Relaxed point defects in Mg5CdS6 (C2/m)

Each is one defect in a periodic cell, named by the atoms that it adds and removes. Nearby atoms may have rearranged, and its site needn't be the most stable one. Unless it was free, the lattice is the bulk crystal's, which may come from another functional.

Sb in place of one Mg atom (Cd4Mg19S24Sb, charge +3), loosely relaxed in HSE06:
48
Lattice="-5.3748 5.5714 6.0574 -5.3748 -5.5714 6.0574 7.4962 5.5714 6.0725" pbc="T T T"
Sb -1.077 1.882 3.023
S -0.116 0.079 4.492
S -3.09 1.903 4.491
S -0.029 3.593 4.485
S -3.184 -1.915 4.586
Mg 4.184 3.643 5.967
Mg -2.164 -0.035 6.116
Mg 1.077 1.836 6.116
Mg -2.176 3.763 6.113
S -1.091 -1.913 7.52
S -4.28 0.016 7.514
S -1.1 1.898 7.536
S -4.344 3.656 7.522
S 2.103 3.681 7.535
S -1.006 5.583 7.493
S -4.436 -3.669 7.617
S 5.459 5.649 7.629
Mg -3.181 -1.801 9.047
Cd -3.176 5.5 9.036
Cd -0.015 0.011 9.089
Cd -6.451 0.075 9.082
Mg -3.197 1.867 9.056
Mg 3.166 1.867 9.124
Mg -6.451 3.646 9.083
Mg -0.016 3.69 9.09
Cd 3.145 5.5 9.144
Mg -0.015 7.436 9.09
S -2.216 7.471 10.537
S -5.276 1.924 10.607
S 1.07 1.898 10.643
S -2.134 3.682 10.646
S -8.621 0.016 10.651
S -2.226 -0.016 10.668
S 0.975 5.582 10.687
S 1.061 9.229 10.659
Mg -7.367 1.829 12.015
Mg -1.192 5.692 12.004
Mg -1.107 1.837 12.064
Mg 2.145 3.763 12.068
Mg -4.214 0.122 12.234
Mg -4.215 3.644 12.212
Mg 1.961 7.4 12.222
S -3.179 5.555 13.57
S -0.129 7.496 13.63
S -3.189 1.901 13.7
S -0.002 3.596 13.695
Mg -2.224 3.771 15.19
Mg -3.242 5.537 18.122

Sb in place of one Mg atom (Cd4Mg19S24Sb, charge +2, atomic moments summing to 0.6 μB), relaxed in HSE06:
48
Lattice="-5.3748 5.5714 6.0574 -5.3748 -5.5714 6.0574 7.4962 5.5714 6.0725" pbc="T T T"
Sb -1.07 1.886 3.025
S -3.165 1.918 4.546
S 0.015 3.656 4.542
S -3.182 -1.895 4.568
S -0.066 0.019 4.571
Mg 4.224 3.682 6.003
Mg -2.154 -0.022 6.108
Mg 1.086 1.84 6.109
Mg -2.168 3.768 6.11
S -1.092 -1.904 7.538
S -4.264 0.014 7.522
S -1.099 1.908 7.544
S -4.333 3.676 7.542
S 2.11 3.684 7.544
S -1.01 5.587 7.51
S -4.348 -3.653 7.565
S 5.422 5.591 7.555
Mg -3.178 -1.811 9.063
Cd -0.009 0.014 9.091
Cd -6.446 0.073 9.083
Mg -3.205 1.875 9.071
Mg 3.186 1.875 9.112
Mg -6.445 3.666 9.084
Mg -0.01 3.704 9.091
Cd -3.18 5.531 9.062
Cd 3.161 5.531 9.121
Mg -0.009 7.443 9.091
S -8.626 0.014 10.646
S -5.305 1.922 10.613
S 1.08 1.907 10.639
S -2.129 3.684 10.64
S -2.184 7.48 10.572
S 1.072 9.239 10.644
S -2.22 -0.004 10.658
S 0.99 5.586 10.673
Mg -7.419 1.841 12.05
Mg -1.151 5.662 12.044
Mg -1.105 1.84 12.074
Mg 2.15 3.768 12.073
Mg -4.244 0.088 12.194
Mg -4.244 3.683 12.179
Mg 2.025 7.413 12.189
S -0.034 3.656 13.641
S -3.173 5.567 13.582
S -0.089 7.494 13.627
S -3.21 1.908 13.668
Mg -2.215 3.76 15.176
Mg -3.24 5.549 18.131

Sb in place of one Mg atom (Cd4Mg19S24Sb, charge +1), relaxed in HSE06:
48
Lattice="-5.3748 5.5714 6.0574 -5.3748 -5.5714 6.0574 7.4962 5.5714 6.0725" pbc="T T T"
Sb -1.075 1.881 3.025
S -3.189 -1.894 4.553
S -0.032 -0.041 4.638
S -3.247 1.915 4.595
S 0.046 3.697 4.595
Mg 4.241 3.698 6.02
Mg -2.156 -0.023 6.098
Mg 1.076 1.831 6.101
Mg -2.173 3.758 6.1
S -4.278 -3.656 7.512
S -4.258 -0.002 7.526
S -1.113 1.906 7.549
S 5.375 5.529 7.483
S -1.021 5.576 7.526
S -1.1 -1.907 7.556
S -4.338 3.678 7.555
S 2.108 3.669 7.555
Mg -3.194 -1.833 9.073
Cd -6.451 0.045 9.083
Cd -0.015 0.007 9.09
Mg -3.226 1.867 9.077
Mg 3.196 1.867 9.104
Mg -6.451 3.677 9.083
Mg -0.016 3.701 9.09
Cd -3.205 5.547 9.076
Cd 3.175 5.546 9.104
Mg -0.015 7.436 9.09
S -8.643 -0.003 10.638
S -2.228 -0.003 10.641
S -5.341 1.907 10.614
S 1.082 1.905 10.63
S -2.14 3.67 10.627
S -2.164 7.473 10.6
S 1.07 9.235 10.624
S 0.99 5.575 10.653
Mg -7.464 1.839 12.073
Mg -1.106 1.831 12.078
Mg 2.142 3.758 12.08
Mg -1.132 5.62 12.071
Mg -4.272 0.049 12.166
Mg -4.272 3.698 12.16
Mg 2.058 7.409 12.165
S -3.241 1.901 13.638
S -0.076 3.697 13.584
S -3.177 5.567 13.593
S -0.064 7.478 13.624
Mg -2.211 3.737 15.164
Mg -3.249 5.549 18.141

Sb in place of one Mg atom (Cd4Mg19S24Sb, atomic moments summing to 0.4 μB), relaxed in HSE06:
48
Lattice="-5.3748 5.5714 6.0574 -5.3748 -5.5714 6.0574 7.4962 5.5714 6.0725" pbc="T T T"
Sb -1.069 1.878 3.025
S -3.174 -1.894 4.556
S -0.028 -0.044 4.644
S -3.265 1.935 4.625
S 0.052 3.716 4.597
Mg 4.242 3.708 6.031
Mg -2.159 -0.009 6.089
Mg 1.076 1.836 6.088
Mg -2.17 3.763 6.097
S -4.251 -3.636 7.48
S -4.248 -0.002 7.536
S -1.106 1.911 7.549
S 2.098 3.655 7.548
S 5.388 5.53 7.476
S -0.994 5.578 7.523
S -1.082 -1.89 7.559
S -4.34 3.68 7.552
Mg -3.188 -1.835 9.067
Cd -6.445 0.042 9.08
Cd -0.009 0.016 9.088
Mg -3.225 1.878 9.074
Mg 3.206 1.879 9.104
Mg -6.446 3.685 9.082
Mg -0.01 3.709 9.088
Cd -3.198 5.558 9.068
Cd 3.176 5.556 9.108
Mg -0.009 7.444 9.089
S -8.642 -0.005 10.625
S -2.22 0.009 10.638
S -5.347 1.912 10.606
S 1.086 1.912 10.628
S -2.119 3.658 10.627
S -2.143 7.491 10.603
S 1.06 9.255 10.622
S 0.972 5.576 10.656
Mg -7.457 1.843 12.081
Mg -1.097 1.836 12.086
Mg -4.262 3.709 12.147
Mg 2.151 3.764 12.08
Mg -1.135 5.622 12.074
Mg -4.26 0.05 12.16
Mg 2.061 7.415 12.153
S -3.252 1.922 13.628
S -0.073 3.713 13.58
S -3.172 5.584 13.595
S -0.046 7.484 13.628
Mg -2.21 3.737 15.166
Mg -3.233 5.563 18.146

Sb in place of one Mg atom (Cd4Mg19S24Sb, charge -1), relaxed in HSE06:
48
Lattice="-5.3748 5.5714 6.0574 -5.3748 -5.5714 6.0574 7.4962 5.5714 6.0725" pbc="T T T"
Sb -1.077 2.697 3.013
S -3.162 -1.899 4.554
S -3.247 2.026 4.576
S -0.017 -0.112 4.666
S 0.33 3.537 5.002
Mg -2.105 0.003 6.028
Mg 4.252 3.68 6.076
Mg -2.139 3.766 6.136
Mg 1.077 5.599 6.149
Mg 1.123 1.669 6.204
S -4.188 0.002 7.433
S 5.355 5.458 7.434
S -4.284 -3.545 7.511
S -4.369 3.673 7.531
S -1.099 -1.927 7.561
S -1.134 1.874 7.589
S -1.077 5.578 7.562
S 2.175 3.666 7.666
Mg -3.277 1.853 9.035
Mg -3.184 -1.851 9.09
Cd -6.453 -0.057 9.07
Cd -0.019 -0.034 9.079
Mg 3.239 1.853 9.124
Mg -6.453 3.742 9.071
Mg -0.017 3.692 9.079
Cd -3.355 5.609 9.077
Cd 3.32 5.609 9.081
Mg -0.018 7.424 9.08
S -2.209 3.667 10.49
S -2.257 -0.041 10.599
S -5.372 1.826 10.593
S 1.098 1.872 10.569
S 1.041 5.578 10.597
S -2.097 7.446 10.607
S 1.065 9.217 10.596
S -8.718 0.001 10.709
Mg -1.161 1.668 11.956
Mg 2.103 3.764 12.023
Mg -1.114 5.599 12.009
Mg 2.07 0.004 12.131
Mg -7.489 1.846 12.075
Mg -4.288 3.681 12.081
Mg 2.077 7.418 12.142
S -0.364 3.537 13.154
S -3.314 1.876 13.608
S -3.153 5.53 13.616
S -0.041 7.398 13.624
Mg -2.227 3.72 15.127

Sb in place of one Mg atom (Cd4Mg19S24Sb, charge -2, atomic moments summing to 0.5 μB), loosely relaxed in HSE06:
48
Lattice="-5.3748 5.5714 6.0574 -5.3748 -5.5714 6.0574 7.4962 5.5714 6.0725" pbc="T T T"
S -3.149 -1.932 4.546
S -0.025 -0.088 4.664
S -3.42 1.884 4.693
S 0.391 3.589 5.018
Mg -2.129 0.013 6.004
Mg -2.136 3.712 6.042
Mg 4.259 3.72 6.054
Mg 7.468 5.585 6.097
Mg 1.112 1.671 6.186
Mg 1.105 5.611 6.17
S -4.113 -3.686 7.394
S 5.365 5.484 7.435
S -4.149 -0.047 7.468
S -4.382 3.64 7.541
S -1.042 5.532 7.545
S -1.083 -1.93 7.564
S -1.122 1.883 7.579
S 2.2 3.661 7.677
Mg -3.259 1.844 9.019
Sb -6.453 -2.604 9.074
Mg -3.248 -1.901 9.054
Cd -0.018 -0.047 9.079
Cd -6.454 0.116 9.07
Mg 3.223 1.844 9.139
Mg -0.018 3.696 9.079
Mg -6.454 3.79 9.071
Cd -3.359 5.6 9.056
Cd 3.325 5.599 9.103
Mg -0.018 7.405 9.079
S -2.235 3.66 10.48
S -2.241 -0.031 10.592
S -5.344 1.865 10.617
S 1.086 1.883 10.578
S 1.006 5.532 10.613
S -2.097 7.456 10.604
S 1.046 9.212 10.594
S -8.758 -0.047 10.675
Mg -1.148 1.672 11.971
Mg -1.141 5.609 11.988
Mg -7.452 1.806 12.067
Mg -4.295 3.719 12.104
Mg 2.098 3.712 12.118
Mg 2.041 7.377 12.149
S -0.424 3.589 13.14
S -3.313 1.886 13.611
S -3.168 5.54 13.623
S -0.067 7.437 13.598
Mg -2.163 3.669 15.163

Sb in place of one Mg atom (Cd4Mg19S24Sb, charge -3), loosely relaxed in HSE06:
48
Lattice="-5.3748 5.5714 6.0574 -5.3748 -5.5714 6.0574 7.4962 5.5714 6.0725" pbc="T T T"
Sb -1.009 3.037 3.759
S -3.132 -1.95 4.568
S -3.599 1.75 4.593
S -0.031 -0.1 4.659
S 1.017 3.664 4.862
Mg -2.186 0.051 5.929
Mg 4.253 3.72 6.011
Mg -2.343 3.747 6.059
Mg 1.068 1.669 6.151
S -4.164 -3.7 7.409
S -1.02 5.506 7.449
S 5.356 5.463 7.443
S -1.052 -1.945 7.519
S -4.175 -0.05 7.475
S -1.108 1.89 7.5
S -4.4 3.622 7.528
S 2.203 3.626 7.683
Mg -3.111 -1.931 8.874
Mg -3.255 1.817 9.024
Cd -0.002 -0.012 9.063
Cd -6.483 0.061 9.063
Mg -0.049 3.692 9.051
Mg -6.488 3.776 9.068
Cd 3.253 5.504 9.073
Cd -3.367 5.636 9.067
Mg 0.026 7.365 9.066
Mg 3.2 1.87 9.154
S -2.252 3.658 10.441
S -8.895 0.017 10.632
S -2.102 0.1 10.61
S -5.356 1.892 10.585
S 1.056 1.943 10.596
S 0.959 5.458 10.618
S -1.954 7.351 10.573
S 1.031 9.212 10.575
Mg -7.51 1.778 12.043
Mg -1.143 5.508 12.002
Mg 2.03 0.042 12.141
Mg -1.084 1.785 12.052
Mg -4.295 3.714 12.073
Mg 1.964 7.342 12.119
Mg -4.28 0.147 12.155
Mg 1.99 3.682 12.259
S -0.35 3.652 13.325
S -3.314 1.911 13.577
S -3.197 5.549 13.593
S -0.067 7.433 13.611
Mg -2.164 3.667 15.158

Rh in place of one Mg atom (Cd4Mg19RhS24, charge +1), loosely relaxed in r2SCAN:
48
Lattice="-5.3748 5.5714 6.0574 -5.3748 -5.5714 6.0574 7.4962 5.5714 6.0725" pbc="T T T"
Mg -1.078 1.857 3.02
S -3.202 -1.883 4.543
S -3.202 1.885 4.543
S 0.02 3.668 4.528
S -0.049 0.002 4.593
Mg -2.147 0.001 6.036
Mg -2.177 3.735 6.037
Mg -5.374 -1.837 6.055
Mg 1.061 1.839 6.059
Mg 4.299 3.734 6.083
S -4.392 -3.806 7.45
S -4.397 3.808 7.448
S -4.21 0.002 7.53
S -1.041 5.572 7.483
S 5.504 5.574 7.484
S -1.133 -1.92 7.571
S -1.133 1.921 7.569
S 2.102 3.667 7.592
Mg -0.059 3.765 9.033
Mg -0.061 7.376 9.031
Mg -3.192 -1.804 9.146
Cd -6.414 0.002 9.051
Cd -0.03 0.001 9.065
Mg -3.191 1.806 9.148
Mg 3.201 1.855 9.097
Mg -6.454 3.719 9.079
Cd -3.221 5.572 9.109
Cd 3.162 5.572 9.126
S -5.354 1.905 10.584
S -2.121 3.654 10.608
S 0.957 5.572 10.649
S -2.12 7.493 10.605
S -8.753 0.001 10.689
S -2.21 0.001 10.693
S 1.141 1.771 10.725
S 1.14 9.38 10.727
Mg -4.313 0.001 12.118
Rh 2.124 0.003 12.122
Mg -7.551 1.838 12.095
Mg -1.076 1.841 12.141
Mg -4.314 3.736 12.116
Mg -1.106 5.574 12.141
Mg 2.122 7.411 12.124
S -3.273 1.908 13.65
S -0.051 3.692 13.633
S -3.204 5.573 13.581
S -0.049 7.456 13.634
Mg -2.174 3.72 15.155

Rh in place of one Mg atom (Cd4Mg19RhS24, charge +3, atomic moments summing to 1.5 μB), loosely relaxed in r2SCAN:
48
Lattice="-5.3748 5.5714 6.0574 -5.3748 -5.5714 6.0574 7.4962 5.5714 6.0725" pbc="T T T"
Mg -1.114 1.868 3.046
S -3.217 -1.873 4.541
S -3.223 1.875 4.543
S 0.031 3.67 4.517
S -0.035 0 4.55
Mg -2.166 0.002 6.036
Mg -2.132 3.726 6.003
Mg 1.067 1.843 6.057
Mg 4.288 3.723 6.089
Rh -5.338 5.584 6.131
S -4.391 -3.828 7.415
S -4.391 3.834 7.417
S -4.216 0.001 7.54
S -1.097 5.575 7.491
S 5.501 5.573 7.483
S -1.14 -1.92 7.554
S -1.136 1.921 7.552
S 2.086 3.684 7.601
Cd -6.402 0.001 9.04
Mg -0.071 3.772 9.034
Mg -0.07 7.374 9.033
Cd -0.031 0.002 9.05
Mg 3.191 1.855 9.092
Mg -6.482 3.702 9.095
Cd 3.131 5.572 9.13
Mg -3.166 -1.764 9.163
Mg -3.162 1.766 9.162
Cd -3.184 5.569 9.171
S -5.339 1.903 10.572
S -2.115 3.637 10.611
S 0.944 5.575 10.641
S -2.115 7.509 10.607
S -8.767 0 10.689
S -2.179 -0.001 10.703
S 1.144 1.753 10.748
S 1.146 9.403 10.755
Mg -4.303 0.002 12.112
Mg -7.5 1.847 12.052
Mg -1.086 1.849 12.144
Mg -4.305 3.73 12.115
Mg 2.107 3.78 12.098
Mg -1.1 5.572 12.144
Mg 2.103 7.371 12.106
S -0.034 3.68 13.641
S -3.217 5.572 13.576
S -0.039 7.458 13.642
S -3.286 1.891 13.658
Mg -2.185 3.719 15.15

Rh in place of one Mg atom (Cd4Mg19RhS24, charge -1, atomic moments summing to 1.8 μB), relaxed in r2SCAN:
48
Lattice="-5.3748 5.5714 6.0574 -5.3748 -5.5714 6.0574 7.4962 5.5714 6.0725" pbc="T T T"
Mg -1.073 1.886 2.99
S -3.172 -1.902 4.536
S -0.066 0.007 4.595
S -3.197 1.897 4.559
S 0.008 3.663 4.564
Mg -2.187 -0.025 6.056
Mg 1.061 1.843 6.059
Mg -2.169 3.73 6.055
Mg 4.291 3.731 6.062
Mg 1.061 5.564 6.059
S -1.109 1.921 7.544
S -4.344 3.662 7.549
S -1.034 5.569 7.508
S 5.401 5.569 7.538
S -4.319 -3.683 7.564
S -1.104 -1.907 7.568
S -4.233 0.018 7.553
S 2.115 3.664 7.554
Mg -3.259 -1.857 9.064
Cd -6.442 -0.015 9.052
Cd -0.013 0.016 9.097
Mg -3.234 1.849 9.074
Mg 3.194 1.886 9.127
Mg -6.456 3.701 9.088
Mg 0.006 3.714 9.111
Cd -3.239 5.587 9.078
Cd 3.19 5.557 9.122
Mg -0.019 7.421 9.1
S -8.653 -0.002 10.636
S -5.35 1.897 10.626
S 1.066 1.889 10.611
S -2.148 3.663 10.606
S 0.982 5.591 10.621
S -2.144 7.493 10.632
S 1.091 9.232 10.626
S -2.219 -0.001 10.666
Mg 2.122 0.041 12.123
Mg -7.563 1.857 12.112
Mg -1.064 1.857 12.12
Mg -4.314 3.736 12.116
Rh 2.121 3.72 12.124
Mg -1.066 5.546 12.118
Mg 2.122 7.355 12.124
S -3.276 1.898 13.606
S -0.082 3.67 13.639
S -3.187 5.579 13.58
S -0.056 7.468 13.615
Mg -2.171 3.702 15.145

Rh in place of one Mg atom (Cd4Mg19RhS24, charge -3), relaxed in r2SCAN:
48
Lattice="-5.3748 5.5714 6.0574 -5.3748 -5.5714 6.0574 7.4962 5.5714 6.0725" pbc="T T T"
Mg -1.006 1.775 3.007
S -3.174 -1.879 4.507
S -3.174 1.879 4.507
S -0.001 3.644 4.587
S -0.133 0.001 4.826
Mg 4.339 3.734 6.02
Mg -2.202 0.001 6.119
Mg 1.026 1.831 6.097
Mg -2.262 3.772 6.085
S 5.298 5.573 7.369
S -4.308 -3.391 7.486
S -4.287 0.001 7.515
S -4.308 3.393 7.486
S 2.105 3.667 7.516
Rh -5.086 5.572 7.529
S -0.956 5.571 7.51
S -1.116 -1.899 7.586
S -1.115 1.901 7.587
Mg -0.02 3.705 9.05
Cd 3.279 5.571 9.007
Mg -0.021 7.439 9.048
Mg -3.262 -1.86 9.086
Cd -6.483 0 9.096
Mg -3.262 1.86 9.086
Mg 3.193 1.857 9.14
Mg -6.38 3.8 9.064
Cd 0.045 0 9.161
Cd -3.162 5.572 9.17
S 1.031 2.013 10.517
S 1.032 9.129 10.515
S -8.606 0.001 10.579
S -2.275 0 10.59
S -5.377 1.929 10.644
S 0.993 5.572 10.627
S -2.155 3.67 10.652
S -2.154 7.474 10.654
Mg -4.306 0.002 12.097
Mg -7.638 1.799 12.143
Mg -1.038 1.839 12.077
Mg 2.077 3.732 12.068
Mg -1.078 5.572 12.148
Mg 2.077 7.412 12.069
Mg -4.349 3.74 12.155
S -3.269 1.905 13.574
S -0.079 3.655 13.605
S -3.158 5.572 13.605
S -0.079 7.489 13.607
Mg -2.181 3.716 15.198

Rh in place of one Mg atom (Cd4Mg19RhS24, charge -2, atomic moments summing to 0.9 μB), loosely relaxed in r2SCAN:
48
Lattice="-5.3748 5.5714 6.0574 -5.3748 -5.5714 6.0574 7.4962 5.5714 6.0725" pbc="T T T"
Mg -1.019 1.824 3.007
S -3.178 -1.874 4.507
S -3.177 1.875 4.507
S 0.008 3.656 4.585
S -0.131 0 4.753
Mg -2.214 3.734 6.048
Mg 4.35 3.726 6.032
Mg -2.201 0.001 6.107
Mg 1.038 1.838 6.094
Rh -5.088 5.57 7.364
S -4.293 -3.379 7.486
S -4.287 0 7.524
S -4.292 3.379 7.487
S 2.118 3.682 7.524
S -1.028 5.572 7.524
S 5.334 5.573 7.477
S -1.116 -1.89 7.577
S -1.114 1.89 7.577
Mg -3.243 -1.837 9.108
Cd -6.488 0.001 9.096
Mg -3.242 1.837 9.107
Mg 3.186 1.853 9.145
Mg -6.394 3.748 9.065
Mg -0.031 3.707 9.053
Cd 3.241 5.571 9.052
Mg -0.03 7.437 9.053
Cd 0.047 0 9.164
Cd -3.239 5.571 9.206
S 1.02 2.009 10.52
S 1.02 9.134 10.519
S -8.6 0 10.594
S -2.241 0.001 10.634
S -5.365 1.916 10.642
S -2.169 3.678 10.638
S 0.98 5.572 10.631
S -2.169 7.466 10.639
Mg -4.317 0.001 12.121
Mg -7.59 1.838 12.105
Mg -1.026 1.847 12.09
Mg 2.076 3.741 12.057
Mg -1.088 5.573 12.142
Mg 2.077 7.402 12.056
Mg -4.337 3.735 12.152
S -3.257 1.89 13.582
S -0.072 3.665 13.608
S -3.167 5.573 13.6
S -0.071 7.48 13.608
Mg -2.19 3.719 15.202

Rh in place of one Mg atom (Cd4Mg19RhS24, atomic moments summing to 0.9 μB), loosely relaxed in r2SCAN:
48
Lattice="-5.3748 5.5714 6.0574 -5.3748 -5.5714 6.0574 7.4962 5.5714 6.0725" pbc="T T T"
Mg -1.066 1.856 3.007
S -3.197 -1.88 4.536
S -3.199 1.881 4.535
S -0.002 3.681 4.546
S -0.052 0.001 4.592
Mg -2.147 0.002 6.047
Mg -5.372 1.847 6.056
Mg 1.062 1.849 6.06
Mg -2.187 3.734 6.064
Mg 4.304 3.739 6.058
S -4.345 -3.698 7.517
S -4.224 -0.009 7.522
S -4.328 3.659 7.547
S -1.03 5.57 7.518
S 5.511 5.574 7.468
S -1.112 -1.907 7.56
S -1.107 1.906 7.553
S 2.127 3.688 7.565
Mg -3.226 -1.851 9.098
Cd -6.425 0.003 9.059
Cd -0.018 0.006 9.1
Mg -3.225 1.853 9.097
Mg 3.183 1.859 9.112
Mg -6.436 3.716 9.065
Mg -0.027 3.721 9.08
Cd -3.234 5.569 9.076
Cd 3.173 5.571 9.118
Mg -0.027 7.425 9.078
S -5.379 1.886 10.611
S 1.076 1.916 10.629
S -2.146 3.669 10.624
S -2.141 7.482 10.617
S -8.763 0.001 10.709
S -2.222 0.004 10.659
S 0.972 5.583 10.655
S 1.092 9.272 10.659
Mg -4.314 0.001 12.117
Rh 2.122 0.001 12.124
Mg -7.556 1.835 12.118
Mg -1.065 1.841 12.112
Mg -4.314 3.726 12.117
Mg 2.119 3.727 12.12
Mg -1.106 5.573 12.129
S -3.25 1.893 13.63
S -0.053 3.693 13.641
S -3.2 5.574 13.584
S -0.055 7.454 13.641
Mg -2.187 3.719 15.169

Rh in place of one Mg atom (Cd4Mg19RhS24, charge +2, atomic moments summing to 0.8 μB), loosely relaxed in r2SCAN:
48
Lattice="-5.3748 5.5714 6.0574 -5.3748 -5.5714 6.0574 7.4962 5.5714 6.0725" pbc="T T T"
Mg -1.097 1.872 3.039
S 0.026 3.674 4.526
S -3.22 -1.875 4.553
S -0.019 0.003 4.569
S -3.221 1.88 4.553
Mg -2.165 0.001 6.039
Mg -2.159 3.72 6.024
Mg 1.074 1.847 6.062
Mg 4.296 3.739 6.097
Rh -5.34 5.575 6.108
S -4.41 -3.816 7.429
S -4.412 3.812 7.429
S -4.221 -0.001 7.538
S -1.088 5.574 7.499
S 5.516 5.571 7.519
S -1.137 -1.913 7.561
S -1.134 1.912 7.557
S 2.089 3.674 7.603
Cd -6.412 0.002 9.049
Mg -0.073 3.769 9.026
Mg -0.071 7.379 9.029
Cd -0.034 0.003 9.054
Mg 3.2 1.849 9.104
Mg -6.471 3.7 9.098
Cd 3.146 5.572 9.13
Mg -3.175 -1.77 9.165
Mg -3.176 1.775 9.16
Cd -3.191 5.57 9.155
S -5.345 1.9 10.585
S -2.114 3.632 10.607
S 0.941 5.572 10.644
S -2.115 7.514 10.603
S -8.74 -0.001 10.713
S -2.192 0.003 10.709
S 1.143 1.748 10.738
S 1.143 9.403 10.74
Mg -4.315 0.001 12.112
Mg -7.534 1.854 12.079
Mg -4.303 3.729 12.123
Mg 2.096 3.769 12.104
Mg -1.112 5.574 12.144
Mg 2.097 7.377 12.107
Mg -1.077 1.834 12.157
S -0.05 3.688 13.635
S -3.205 5.574 13.586
S -0.053 7.458 13.637
S -3.287 1.898 13.657
Mg -2.175 3.725 15.158

Rh in place of one Mg atom (Cd4Mg19RhS24, charge +3, atomic moments summing to 1.5 μB), loosely relaxed in HSE06:
48
Lattice="-5.3748 5.5714 6.0574 -5.3748 -5.5714 6.0574 7.4962 5.5714 6.0725" pbc="T T T"
Mg -1.112 1.855 3.056
S -3.207 -1.877 4.529
S -3.222 1.88 4.539
S 0.024 3.665 4.511
S -0.035 -0.002 4.573
Mg -2.169 0.001 6.035
Mg -2.134 3.724 6.006
Mg 1.065 1.849 6.063
Mg 4.284 3.721 6.089
Rh -5.323 5.598 6.122
S -4.407 -3.841 7.395
S -4.4 3.85 7.395
S 5.532 5.572 7.447
S -4.221 0 7.528
S -1.102 5.581 7.48
S -1.141 -1.925 7.559
S -1.134 1.924 7.557
S 2.087 3.68 7.599
Cd -6.398 -0.001 9.038
Mg -0.072 3.777 9.032
Mg -0.07 7.371 9.033
Cd -0.029 0.002 9.059
Mg 3.188 1.863 9.09
Mg -6.473 3.711 9.09
Cd 3.134 5.571 9.125
Mg -3.169 -1.755 9.164
Mg -3.162 1.758 9.158
Cd -3.195 5.567 9.17
S -5.343 1.906 10.564
S -2.12 3.63 10.612
S 0.946 5.576 10.646
S -2.12 7.513 10.605
S -8.805 0 10.706
S -2.18 -0.001 10.709
S 1.162 1.742 10.772
S 1.164 9.423 10.79
Mg -7.498 1.853 12.046
Mg -4.306 0 12.11
Mg -1.085 1.847 12.142
Mg -4.309 3.725 12.12
Mg 2.115 3.779 12.091
Mg 2.104 7.372 12.11
Mg -1.098 5.57 12.151
S -0.029 3.67 13.648
S -3.216 5.569 13.582
S -0.041 7.459 13.648
S -3.284 1.895 13.656
Mg -2.188 3.711 15.151

Rh in place of one Mg atom (Cd4Mg19RhS24, charge +2, atomic moments summing to 0.8 μB), loosely relaxed in HSE06:
48
Lattice="-5.3748 5.5714 6.0574 -5.3748 -5.5714 6.0574 7.4962 5.5714 6.0725" pbc="T T T"
Mg -1.099 1.874 3.032
S -3.22 -1.879 4.55
S -3.219 1.881 4.549
S 0.024 3.669 4.524
S -0.011 0.003 4.561
Mg -2.171 0.001 6.038
Mg -2.159 3.719 6.023
Mg 1.076 1.853 6.061
Mg 4.302 3.74 6.099
Rh -5.341 5.574 6.118
S -4.425 -3.835 7.4
S -4.428 3.83 7.402
S -4.232 0.001 7.533
S -1.089 5.574 7.5
S 5.547 5.572 7.498
S -1.134 -1.914 7.561
S -1.131 1.913 7.558
S 2.094 3.669 7.607
Mg -0.066 3.765 9.031
Mg -0.064 7.382 9.033
Cd -6.422 0.003 9.057
Cd -0.024 0.002 9.064
Mg 3.194 1.84 9.11
Mg -6.472 3.699 9.09
Cd 3.155 5.572 9.121
Mg -3.178 -1.763 9.162
Mg -3.179 1.769 9.159
Cd -3.185 5.569 9.155
S -5.348 1.905 10.584
S -2.114 3.623 10.604
S 0.95 5.573 10.644
S -2.114 7.522 10.6
S -8.766 0 10.749
S -2.195 0.003 10.715
S 1.154 1.729 10.759
S 1.153 9.422 10.76
Mg -4.314 0.001 12.118
Mg -7.533 1.853 12.078
Mg -4.3 3.723 12.12
Mg 2.087 3.768 12.101
Mg -1.109 5.573 12.141
Mg 2.088 7.38 12.102
Mg -1.071 1.835 12.159
S -0.058 3.69 13.642
S -3.207 5.573 13.572
S -0.061 7.457 13.641
S -3.281 1.903 13.662
Mg -2.182 3.733 15.166

Rh in place of one Mg atom (Cd4Mg19RhS24, charge +1), relaxed in HSE06:
48
Lattice="-5.3748 5.5714 6.0574 -5.3748 -5.5714 6.0574 7.4962 5.5714 6.0725" pbc="T T T"
Mg -1.077 1.853 3.019
S -3.202 -1.883 4.539
S -3.202 1.885 4.539
S 0.017 3.667 4.525
S -0.047 0.002 4.601
Mg -2.152 0.001 6.039
Mg -2.179 3.734 6.035
Mg 1.062 1.845 6.059
Mg 4.301 3.734 6.084
S -4.403 -3.827 7.433
S -4.407 3.829 7.431
S -4.222 0.003 7.526
S -1.041 5.572 7.485
S 5.53 5.574 7.461
S -1.133 -1.925 7.572
S -1.132 1.927 7.569
S 2.105 3.666 7.595
Mg -0.054 3.762 9.04
Mg -0.054 7.38 9.038
Mg -3.199 -1.808 9.138
Cd -6.421 0.002 9.057
Cd -0.029 0.001 9.064
Mg -3.197 1.81 9.139
Mg 3.2 1.852 9.1
Mg -6.452 3.722 9.077
Cd -3.223 5.572 9.111
Cd 3.17 5.572 9.119
S -5.357 1.908 10.582
S -2.121 3.648 10.607
S -2.12 7.499 10.604
S -8.78 0.001 10.713
S -2.211 0.002 10.691
S 1.151 1.75 10.742
S 0.971 5.572 10.65
S 1.15 9.401 10.743
Mg -4.313 0.001 12.118
Rh 2.123 0.003 12.121
Mg -7.554 1.839 12.093
Mg -1.074 1.841 12.142
Mg -4.314 3.73 12.117
Mg 2.123 3.728 12.126
Mg -1.1 5.574 12.137
Mg 2.121 7.418 12.124
S -0.051 3.69 13.637
S -3.205 5.573 13.574
S -0.05 7.457 13.638
S -3.27 1.908 13.652
Mg -2.176 3.723 15.158
